Relaxed structures from a DFT study of a Si dangling bond (backed by two Ge and one O) near the interface of HfO2/SiO2 on Si0.75Ge0.25(001) strained to Si

They can include metastable forms and reference structures, such as a clean host or a free molecule. Learned potentials proposed many of the starting structures, and made any amorphous part.

A periodic cell (Ge44H7Hf66O260Si200, charge -1), relaxed in HSE06:
577
Lattice="10.8885 10.8885 0 -10.8885 10.8885 0 1.0626 -0.3853 38.1647" pbc="T T T"
O -2.573 8.127 0.145
O -8.044 13.646 0.093
O 2.83 13.651 0.098
O -2.567 19.003 0.149
Si -1.405 9.257 0.223
Si 4.039 14.733 0.24
Si -6.849 14.751 0.241
Si -1.425 20.151 0.219
Si 1.595 1.746 0.341
Si 2.002 7.073 0.285
Si -6.822 9.386 0.298
Si 1.996 17.949 0.309
Si -3.681 6.978 0.417
Si 1.623 12.581 0.353
Si -3.732 17.901 0.43
Si -1.759 3.56 0.51
Si -3.394 12.687 0.513
Si 7.49 12.682 0.514
Si -1.757 14.455 0.513
Ge 2.921 10.846 1.447
Si 0.256 8.135 1.518
Ge 5.478 8.282 1.518
Si 0.239 19.024 1.515
Si 3.069 5.52 1.641
Ge -5.302 8.178 1.644
Ge -8.066 10.943 1.558
Si -2.379 10.931 1.647
Si 5.664 13.648 1.631
Si -5.217 13.664 1.628
Si 3.056 16.382 1.647
Si 8.494 10.924 1.654
Ge -2.608 16.284 1.734
Ge 0.063 2.757 1.775
Ge -2.585 5.383 1.752
Ge 0.07 13.624 1.756
Si 1.55 9.544 2.939
Ge 6.97 9.582 2.937
Si 4.267 12.223 2.907
Si -6.596 12.26 2.944
Ge 1.556 4.222 2.993
Si -1.075 6.787 2.961
Si -9.378 9.521 2.978
Ge -3.875 9.611 2.981
Ge 1.541 15.088 2.999
Si -1.088 17.665 2.959
Si -3.986 4.088 3.139
Si -6.562 6.796 3.111
Si 4.362 6.84 3.069
Si -3.978 14.985 3.146
Si -1.129 1.286 3.172
Si -1.121 12.178 3.178
Ge -2.485 8.151 4.35
Si 2.912 8.199 4.345
Ge 2.934 13.605 4.338
Ge -2.505 19.047 4.326
Si -2.549 2.711 4.424
Si 0.195 5.505 4.439
Si -7.983 8.197 4.371
Si -5.283 10.929 4.381
Si 5.602 10.925 4.358
Ge -7.962 13.626 4.354
Si -2.548 13.599 4.424
Si 0.189 16.389 4.435
Si -5.247 5.468 4.519
Si 5.634 5.488 4.499
Si -10.639 10.842 4.475
Si 0.27 10.832 4.453
Si 1.569 6.86 5.737
Si 6.963 12.248 5.737
Si 1.556 17.737 5.747
Si 1.583 1.367 5.8
Si -1.162 4.093 5.775
Si 4.256 4.112 5.772
Si -3.853 6.827 5.822
Si 7.035 6.829 5.813
Si -6.612 9.546 5.767
Si -1.142 9.521 5.761
Si 4.277 9.545 5.752
Si 9.726 9.51 5.759
Si -3.917 12.257 5.751
Si 1.583 12.251 5.791
Si -1.164 14.98 5.778
Si 4.246 14.982 5.773
Ge 2.897 5.481 7.149
Ge -2.535 10.886 7.126
Ge 8.347 10.888 7.123
Ge -5.285 13.61 7.138
Ge 5.606 13.602 7.135
Si 0.202 2.731 7.155
Si -2.487 5.468 7.17
Ge 0.18 8.146 7.161
Si -5.237 8.193 7.162
Si 5.65 8.196 7.153
Si -7.931 10.93 7.164
Si 2.96 10.926 7.156
Si 0.206 13.616 7.15
Si -2.49 16.36 7.166
Ge 2.898 16.363 7.151
Ge 0.171 19.036 7.162
Si -1.16 1.365 8.511
Ge -3.901 4.117 8.535
Si 1.536 4.106 8.539
Si -6.579 6.813 8.531
Si 4.313 6.817 8.528
Ge -9.331 9.567 8.536
Ge 1.563 9.569 8.535
Si -1.157 12.255 8.512
Ge -3.899 15.009 8.537
Si 1.534 14.99 8.54
Si -1.168 6.798 8.589
Si -3.886 9.536 8.553
Si 6.999 9.534 8.55
Si -6.602 12.259 8.579
Si 4.285 12.255 8.576
Si -1.173 17.684 8.59
Si 2.938 2.793 9.892
Si 0.201 5.446 9.943
Si -5.268 5.468 9.937
Si 5.619 5.47 9.937
Ge -7.931 8.171 9.945
Si -2.534 8.182 9.933
Ge 2.959 8.171 9.945
Si 8.352 8.184 9.932
Si -5.204 10.915 9.927
Si 0.139 10.891 9.902
Si 5.683 10.914 9.926
Si 11.025 10.892 9.903
Ge -2.535 13.583 9.941
Ge 8.353 13.583 9.942
Si 2.939 13.679 9.891
Si 0.2 16.333 9.942
Si 1.543 1.394 11.12
Si 1.544 12.282 11.12
Si -1.192 4.11 11.274
Si 4.298 4.113 11.347
Si -3.913 6.83 11.27
Si 1.556 6.805 11.319
Si 6.975 6.831 11.271
Si -1.201 9.544 11.341
Si 9.685 9.543 11.342
Si -6.52 9.555 11.277
Si 4.368 9.555 11.277
Si -1.192 14.999 11.275
Si 4.298 15 11.347
Si 1.555 17.692 11.32
Si -3.894 12.229 11.39
Si 6.994 12.228 11.39
Ge 0.163 2.655 12.538
Ge -7.94 10.991 12.495
Ge 2.949 10.99 12.495
Ge 0.164 13.543 12.537
Ge -2.567 5.474 12.677
Si 2.969 5.534 12.699
Ge -5.209 8.187 12.741
Si 0.198 8.178 12.671
Ge 5.679 8.188 12.742
Ge -2.567 16.364 12.676
Si 2.97 16.422 12.698
Si 0.197 19.066 12.671
Si -2.558 10.861 12.792
Si 8.329 10.861 12.793
Si -5.237 13.62 12.752
Si 5.651 13.619 12.752
Ge 1.557 4.072 13.877
Si -9.254 9.59 13.863
Si 1.635 9.59 13.863
Ge 1.556 14.961 13.877
Si -1.159 6.847 14.062
Si -6.612 12.219 14.061
Si -1.127 12.202 14.056
Si 4.276 12.219 14.061
Si 9.761 12.202 14.057
Si -3.914 14.992 14.144
Si 6.974 14.991 14.144
Si -1.16 17.736 14.063
Si -6.659 6.912 14.18
Si 4.229 6.912 14.181
Ge -3.859 9.517 14.341
Ge 7.029 9.517 14.342
Si 2.629 2.496 15.224
Si 0.009 5.206 15.215
Si 2.629 13.385 15.224
Si 0.009 16.095 15.215
Si 0.541 0.173 15.288
Si -2.193 2.965 15.306
Si -7.639 8.771 15.338
Si 3.249 8.771 15.338
Si 0.541 11.061 15.288
Si -2.193 13.854 15.305
Si -5.05 5.755 15.442
Si 5.838 5.756 15.442
Si -5.841 10.42 15.378
Si 5.047 10.42 15.379
Si -2.642 7.824 15.624
Si 8.246 7.825 15.624
O 1.555 1.374 15.729
O 1.555 12.263 15.729
O -1.091 4.098 15.779
O -1.091 14.987 15.779
O -3.828 6.742 15.889
O 7.06 6.742 15.889
H 0.765 5.813 16.329
H 0.766 16.701 16.329
O 3.054 3.286 16.577
O -2.735 13.092 16.648
O 8.154 13.091 16.649
O 3.053 14.175 16.577
O 0.301 10.245 16.696
O 0.301 21.133 16.696
O 2.474 8.653 16.814
H -5.602 10.846 16.787
H 5.285 10.846 16.788
O 2.475 19.542 16.814
O 5.128 5.386 16.864
O 5.128 16.276 16.864
O -1.991 8.063 17.12
O -1.993 18.953 17.121
Si 1.276 9.365 17.666
Si 1.276 20.253 17.666
Si 2.584 3.376 18.117
Si 2.584 14.266 18.117
O -4.424 14.419 18.076
O 6.465 14.42 18.075
O 1.066 3.979 18.234
O -0.847 5.913 18.174
Si -3.031 13.599 18.152
Si 7.857 13.599 18.152
O 1.066 14.869 18.235
O -0.849 16.801 18.172
Si 5.311 4.641 18.274
Si 5.311 15.53 18.273
Si -1.098 7.5 18.358
O 0.331 8.254 18.367
Si -1.098 18.389 18.358
O 0.332 19.141 18.366
O -1.668 3.472 18.633
O -1.668 14.359 18.633
O 3.82 4.214 18.781
Si -0.389 4.485 18.806
O -8.931 10.265 18.827
O 1.959 10.266 18.826
O -8.225 12.794 18.754
O 2.663 12.795 18.753
O 3.82 15.103 18.781
Si -0.39 15.375 18.805
O -3.412 12.374 19.111
O 7.476 12.375 19.112
O -4.951 5.567 19.448
O 5.937 5.567 19.449
Si -8.836 11.639 19.68
Si 2.052 11.639 19.679
O -1.869 7.749 19.792
O -1.868 18.636 19.792
O 0.547 1.251 20.05
O -4.232 10.072 20.134
O 6.656 10.072 20.135
O 0.547 12.139 20.05
O -0.179 4.707 20.38
Si -3.365 11.431 20.407
Si 7.523 11.431 20.408
O -0.181 15.598 20.38
O -1.775 11.133 20.621
O 9.113 11.134 20.621
Si -4.517 5.184 20.963
O -7.976 11.46 21.028
O 2.913 11.46 21.028
Si -4.516 16.073 20.963
Si -0.509 1.02 21.222
O -3.077 4.528 21.247
Si -0.509 11.909 21.222
O -3.077 15.417 21.248
Si -1.698 7.981 21.388
Si -1.697 18.869 21.388
Hf -4.899 8.791 21.457
Hf 5.989 8.791 21.458
O -5.623 15.051 21.597
O 5.265 15.05 21.596
O -4.522 6.655 21.665
O 6.367 6.655 21.665
O 3.235 5.76 21.834
O -0.539 8.939 21.786
O -3.835 12.099 21.791
O 7.053 12.098 21.793
O 3.236 16.648 21.834
O -0.539 19.827 21.785
Hf -1.187 4.455 21.99
O -6.743 8.226 22.041
O 4.145 8.226 22.039
Hf -1.187 15.343 21.99
O -0.865 2.404 22.063
O -0.865 13.293 22.062
O -1.582 6.566 22.23
O -3.046 8.552 22.201
O 7.843 8.552 22.201
O -1.582 17.455 22.231
O 2.843 3.147 22.334
O 1.55 7.706 22.316
O 2.843 14.035 22.334
O 1.55 18.594 22.316
Si 3.875 4.37 22.357
Si 3.875 15.258 22.357
O 0.148 0.273 22.501
Si 3.01 7.19 22.535
O 0.148 11.162 22.501
Si 3.01 18.078 22.535
O -5.48 10.253 22.738
O 5.408 10.253 22.74
Hf -7.762 11.922 22.937
Hf 3.126 11.922 22.937
O 0.378 4.8 23.312
Hf 0.693 9.234 23.298
O 0.379 15.688 23.313
Hf 0.693 20.122 23.298
O -8.299 9.956 23.447
O 2.59 9.957 23.448
Hf -3.32 6.63 23.488
Hf -3.32 17.519 23.489
Hf -4.318 11.734 23.683
Hf 6.57 11.733 23.685
O -6.007 12.82 23.734
O 4.881 12.819 23.735
O 1.577 1.817 23.883
O 1.577 12.706 23.883
O 3.83 4.601 24.011
O -4.428 5.005 23.987
O 3.83 15.489 24.011
O -4.427 15.894 23.988
Hf -0.46 1.539 24.117
O -2.044 4.861 24.108
Hf -0.46 12.428 24.117
O -2.043 15.749 24.109
O 3.343 7.212 24.207
O -5.016 7.604 24.209
O 5.872 7.605 24.209
O -2.491 12.867 24.164
O 8.398 12.867 24.164
O 3.343 18.099 24.207
Hf 1.834 3.827 24.339
Hf -6.451 9.192 24.291
Hf 4.437 9.193 24.293
Hf 1.835 14.716 24.34
O 0.565 7.825 24.826
O 0.566 18.713 24.825
Hf -0.473 6.029 24.893
O -2.169 7.434 24.944
O -0.254 10.608 24.9
O 10.633 10.607 24.898
Hf -0.473 16.917 24.894
O -2.169 18.323 24.946
O -4.674 10.152 25.054
O 6.214 10.152 25.056
Hf 5.034 5.914 25.153
O -7.183 11.214 25.23
O 3.706 11.214 25.232
Hf -3.399 14.492 25.179
Hf 7.488 14.492 25.178
Hf 5.034 16.802 25.154
O 0.109 3.06 25.422
O 0.109 13.948 25.423
O 1.368 5.481 25.616
O 1.368 16.369 25.617
O -4.322 12.562 25.686
O 6.566 12.562 25.687
Hf -6.359 13.07 25.87
Hf 4.529 13.069 25.871
O 2.707 3.001 26.052
O 2.707 13.89 26.053
O -5.313 14.891 26.092
O 5.575 14.891 26.092
Hf 2.149 7.311 26.175
O -7.186 8.769 26.189
O 3.702 8.769 26.191
Hf 2.15 18.199 26.175
O -4.197 6.261 26.49
O 6.691 6.261 26.491
O 3.746 6.021 26.669
O -2.286 9.761 26.683
O 8.602 9.76 26.684
O 3.747 16.909 26.67
O -1.108 5.992 26.768
O -1.108 16.88 26.769
Hf -2.593 7.573 26.946
Hf 8.294 7.573 26.948
Hf -4.069 10.638 26.917
Hf 6.819 10.636 26.92
O 1.452 0.765 27.017
O 1.276 9.115 27.037
Hf -0.367 10.421 26.956
Hf 10.521 10.42 26.955
O 1.453 11.654 27.02
O 1.276 20.002 27.035
O -2.91 3.748 27.07
Hf -7.875 10.463 27.076
Hf 3.014 10.463 27.081
O -2.91 14.636 27.072
O -0.965 1.448 27.204
O -0.964 12.337 27.206
Hf 0.932 2.703 27.326
Hf 0.932 13.591 27.327
O -6.2 11.778 27.507
O 4.689 11.778 27.509
O -4.39 8.817 27.723
O 6.498 8.817 27.727
Hf -4.382 4.911 28.062
Hf -4.382 15.8 28.062
O 1.939 6.896 28.228
O -0.919 7.928 28.182
O 1.94 17.784 28.229
O -0.92 18.815 28.183
O -3.632 12.022 28.342
O 7.256 12.022 28.342
O -0.507 3.907 28.359
O -0.508 14.795 28.362
O 2.239 3.778 28.478
Hf -2.02 13.379 28.545
Hf 8.868 13.38 28.543
O 2.237 14.666 28.48
O -5.983 14.562 28.63
O 4.905 14.563 28.63
Hf 3.374 5.462 28.655
O -2.869 6.169 28.706
Hf 3.375 16.348 28.657
O -2.869 17.056 28.707
Hf -0.936 5.85 28.913
Hf -0.937 16.738 28.914
O -5.675 6.391 29.006
O 5.212 6.391 29.006
O -8.121 9.712 29.037
O 2.769 9.711 29.041
O -0.271 10.321 29.032
O 10.618 10.32 29.03
Hf 0.827 8.502 29.142
Hf 0.827 19.389 29.141
Hf -5.296 12.763 29.367
Hf 5.591 12.762 29.369
O 0.919 1.861 29.514
O 0.916 12.749 29.517
Hf -5.124 8.328 29.555
Hf 5.761 8.328 29.561
O -3.593 14.348 29.571
O 7.296 14.348 29.57
O -5.486 10.48 29.81
O 5.402 10.482 29.814
O -7.162 12.39 30.054
O 3.724 12.39 30.055
O 0.175 6.926 30.269
O 0.175 17.814 30.27
Hf 2.352 2.964 30.363
O -1.624 12.751 30.429
O 9.267 12.752 30.425
Hf 2.351 13.851 30.366
O 2.889 5.096 30.533
O -3.513 8.209 30.535
O 7.373 8.204 30.537
O 2.889 15.985 30.536
Hf -7.281 10.361 30.687
Hf 3.609 10.36 30.694
Hf 0.001 11.365 30.748
Hf 10.891 11.365 30.745
O -1.346 4.641 30.909
O -1.348 15.528 30.915
O 0.894 9.348 31.047
O 0.896 20.236 31.045
O -6.479 8.477 31.055
O 4.412 8.479 31.065
O -5.037 13.374 31.403
O 5.849 13.379 31.404
Hf -2.963 14.121 31.567
Hf 7.927 14.12 31.564
O 1.943 0.836 31.757
O 1.061 3.676 31.821
O 1.941 11.724 31.76
O 1.059 14.564 31.823
Si -0.306 4.485 32.126
Si -3.174 8.397 32.102
Si 7.712 8.395 32.104
Si -0.309 15.372 32.133
O 3.51 3.379 32.216
O -3.816 4.915 32.244
O 3.506 14.266 32.219
O -3.823 15.801 32.244
Hf 0.275 7.855 32.314
Hf 0.271 18.744 32.313
O 2.4 7.206 32.423
O -1.715 7.834 32.352
O -1.012 10.977 32.438
O 9.878 10.977 32.433
O 2.397 18.092 32.42
O -1.717 18.72 32.351
O -3.421 9.94 32.482
O 7.47 9.939 32.479
Hf 2.52 5.181 32.623
Hf 2.514 16.065 32.623
Si -6.062 13.477 32.674
Si 4.825 13.477 32.675
O 0.353 5.801 32.77
O -3.078 12.582 32.789
O 7.812 12.579 32.781
O 0.353 16.689 32.774
O -4.381 7.579 32.914
O 6.508 7.577 32.918
O -7.68 9.83 32.857
O 3.203 9.829 32.863
O -6.641 11.995 33.026
O 4.246 11.992 33.021
O 4.73 5.945 33.108
Hf -6.835 7.942 33.128
Si -2.479 11.125 33.092
Si 8.411 11.124 33.088
Si -8.15 11.352 33.149
O 4.731 16.833 33.099
O -1.12 3.575 33.229
Hf 4.053 7.946 33.151
Si 2.737 11.353 33.154
O -1.12 14.462 33.237
Si -4.511 5.93 33.254
Si 6.379 5.929 33.259
O -5.464 14.185 34.011
O 5.421 14.187 34.011
O 0.289 8.703 34.101
O 0.288 19.595 34.098
O 1.915 0.775 34.461
O 1.912 11.664 34.464
O 2.43 5.175 34.576
O 2.445 16.083 34.578
O -3.708 5.833 34.666
O -2.63 10.941 34.711
O 8.269 10.943 34.706
O -3.701 16.715 34.666
Si -0.911 3.415 34.894
Si -0.906 14.306 34.903
O 3.399 7.574 34.979
O 3.42 18.488 34.977
O 0.616 2.868 35.231
O 0.62 13.756 35.237
O -1.268 4.892 35.428
O -1.636 7.448 35.404
O -2.097 13.369 35.418
O 8.79 13.369 35.412
O -1.264 15.78 35.436
O -1.628 18.331 35.403
O 3.483 2.515 35.484
Si -0.139 8.117 35.535
O 3.483 13.402 35.484
Si -5.782 13.663 35.542
Si 5.107 13.659 35.543
Si -0.14 19.011 35.535
Si 1.951 1.942 35.598
Si -2.407 6.044 35.629
Si 2.426 6.415 35.613
Si 1.954 12.823 35.611
Si -2.407 16.933 35.641
Si 2.442 17.329 35.606
Si -3.086 12.113 35.725
Si 7.803 12.106 35.724
O -4.697 12.437 35.659
O 6.199 12.444 35.654
O 0.919 6.949 35.87
O 0.936 17.857 35.87
O -0.076 9.18 36.787
O -5.451 14.649 36.794
O 5.436 14.647 36.797
O -0.08 20.075 36.786
O 1.866 1.244 37.051
O 2.813 5.832 37.077
O -3.023 5.975 37.125
O 1.87 12.125 37.059
O 2.84 16.759 37.073
O -3.021 16.862 37.131
O -2.781 11.657 37.23
O 8.128 11.663 37.226
H -5.112 9.575 37.254
H -0.221 14.493 37.347
H -0.212 3.611 37.351
O 3.967 7.921 37.946
O -6.873 7.906 37.988
Si 5.196 9.078 37.985
